Relaxed structures: Gd3Si5 on Si(110), with segregated Sr

The contact is strained to fit the semiconductor's face, in one or more orientations, and the learned potential PET-MAD chose the terminations. DFT then relaxed each cell, with the semiconductor's middle held.

A periodic cell with two interfaces (Gd20Si146Sr4), relaxed in r2SCAN:
170
Lattice="7.6929 0 0 0 10.8794 0 3.8056 5.3951 40.9217" pbc="T T T"
Si 1.923 2.72 0
Si 5.77 2.72 0
Si 0 4.08 0
Si 3.846 4.08 0
Si 1.923 8.159 0
Si 5.77 8.159 0
Si 0 9.519 0
Si 3.846 9.519 0
Si 1.923 1.36 1.923
Si 5.77 1.36 1.923
Si 3.846 5.44 1.923
Si 7.693 5.44 1.923
Si 1.923 6.8 1.923
Si 5.77 6.8 1.923
Si 3.846 10.879 1.923
Si 7.693 10.879 1.923
Si 1.923 2.72 3.846
Si 5.77 2.72 3.846
Si 3.846 4.08 3.846
Si 7.693 4.08 3.846
Si 1.923 8.159 3.846
Si 5.77 8.159 3.846
Si 3.846 9.519 3.846
Si 7.693 9.519 3.846
Si 1.917 1.359 5.768
Si 5.772 1.351 5.771
Si 3.845 5.427 5.78
Si 7.688 5.427 5.771
Si 1.919 6.797 5.763
Si 5.768 6.798 5.773
Si 3.843 10.892 5.762
Si 7.691 10.875 5.775
Si 5.769 2.65 7.732
Si 1.914 2.678 7.719
Si 3.856 4.008 7.674
Si 7.673 4.032 7.674
Si 1.927 8.196 7.652
Si 5.756 8.209 7.665
Si 3.84 9.56 7.695
Si 7.689 9.551 7.73
Si 3.847 5.424 9.528
Si 7.678 5.501 9.488
Si 1.945 6.763 9.484
Si 5.742 6.809 9.537
Si 1.931 1.321 9.668
Si 5.752 1.346 9.732
Si 3.84 10.824 9.694
Si 7.688 10.866 9.717
Si 1.823 2.842 11.447
Si 3.781 4.196 11.518
Si 7.664 4.319 11.49
Si 5.772 8.046 11.529
Si 7.827 9.27 11.472
Si 5.758 2.847 11.576
Si 1.949 7.793 11.562
Si 3.728 9.361 11.562
Si 3.769 5.558 13.54
Si 5.823 6.621 13.46
Si 2.91 10.765 13.458
Si 8.35 3.229 13.601
Si 8.775 9.347 13.72
Si 6.349 2.116 13.805
Sr 5.895 10.028 13.809
Gd 8.647 6.233 13.919
Gd 3.47 2.664 14.01
Sr 3.425 8.098 15.404
Gd 6.038 4.486 15.632
Si 8.961 3.847 15.736
Si 6.405 7.458 15.66
Si 3.77 11.136 15.713
Gd 8.505 11.773 15.655
Si 3.21 5.1 15.924
Si 8.224 8.879 16.049
Si 5.689 12.487 16.133
Gd 3.28 2.569 17.637
Gd 8.433 6.205 17.603
Si 5.194 6.642 17.599
Gd 5.802 9.822 17.603
Si 2.587 10.279 17.622
Si 7.749 3.027 17.653
Si 8.302 8.841 19.046
Si 3.166 5.21 19.09
Si 5.71 12.46 19.112
Si 6.41 7.481 19.49
Si 3.809 11.113 19.517
Si 8.959 3.858 19.555
Gd 3.467 8.135 19.643
Gd 8.585 11.772 19.642
Gd 6.033 4.519 19.661
Gd 8.585 6.33 21.248
Gd 6.033 9.957 21.227
Gd 3.467 13.574 21.246
Si 8.957 9.295 21.333
Si 3.808 5.672 21.373
Si 6.407 12.919 21.4
Si 8.3 3.398 21.84
Si 5.709 7.017 21.776
Si 3.164 10.647 21.796
Si 7.748 8.463 23.239
Gd 5.799 4.377 23.291
Si 2.586 4.836 23.27
Gd 3.277 8.003 23.259
Gd 8.428 11.639 23.292
Si 5.192 12.076 23.291
Si 5.679 7.033 24.777
Si 8.214 3.428 24.857
Si 3.201 10.523 24.995
Si 3.761 5.682 25.191
Gd 8.497 6.32 25.246
Si 8.952 9.273 25.166
Si 6.397 12.884 25.241
Gd 6.031 9.912 25.269
Sr 3.417 13.523 25.492
Gd 3.456 8.086 26.898
Gd 8.638 11.657 26.988
Sr 5.884 4.573 27.103
Si 6.34 7.543 27.1
Si 8.767 3.884 27.19
Si 8.339 8.658 27.305
Si 3.757 10.982 27.375
Si 5.812 12.044 27.444
Si 2.9 5.306 27.452
Si 5.739 8.254 29.336
Si 3.71 3.896 29.351
Si 3.765 9.607 29.395
Si 7.649 9.721 29.427
Si 9.626 13.204 29.357
Si 5.755 13.46 29.383
Si 7.811 14.682 29.44
Si 9.502 8.246 29.463
Si 3.815 5.351 31.226
Si 7.665 5.394 31.202
Si 9.601 6.73 31.25
Si 5.727 6.753 31.184
Si 3.824 10.831 31.387
Si 7.655 10.907 31.427
Si 5.719 12.217 31.374
Si 9.615 12.17 31.433
Si 5.74 8.053 33.187
Si 9.578 8.081 33.201
Si 3.827 9.412 33.242
Si 7.644 9.436 33.243
Si 3.812 14.961 33.224
Si 7.66 14.954 33.188
Si 5.728 13.61 33.252
Si 9.59 13.598 33.267
Si 7.658 5.395 35.146
Si 5.738 6.75 35.148
Si 3.81 10.826 35.141
Si 5.733 12.198 35.145
Si 3.809 5.411 35.159
Si 9.576 6.758 35.151
Si 7.654 10.826 35.151
Si 9.577 12.197 35.155
Si 5.729 8.115 37.075
Si 9.575 8.115 37.075
Si 3.806 9.475 37.075
Si 7.652 9.475 37.075
Si 5.729 13.555 37.075
Si 9.575 13.555 37.075
Si 3.806 14.915 37.075
Si 7.652 14.915 37.075
Si 3.806 5.395 38.998
Si 7.652 5.395 38.998
Si 5.729 6.755 38.998
Si 9.575 6.755 38.998
Si 3.806 10.835 38.998
Si 7.652 10.835 38.998
Si 5.729 12.195 38.998
Si 9.575 12.195 38.998
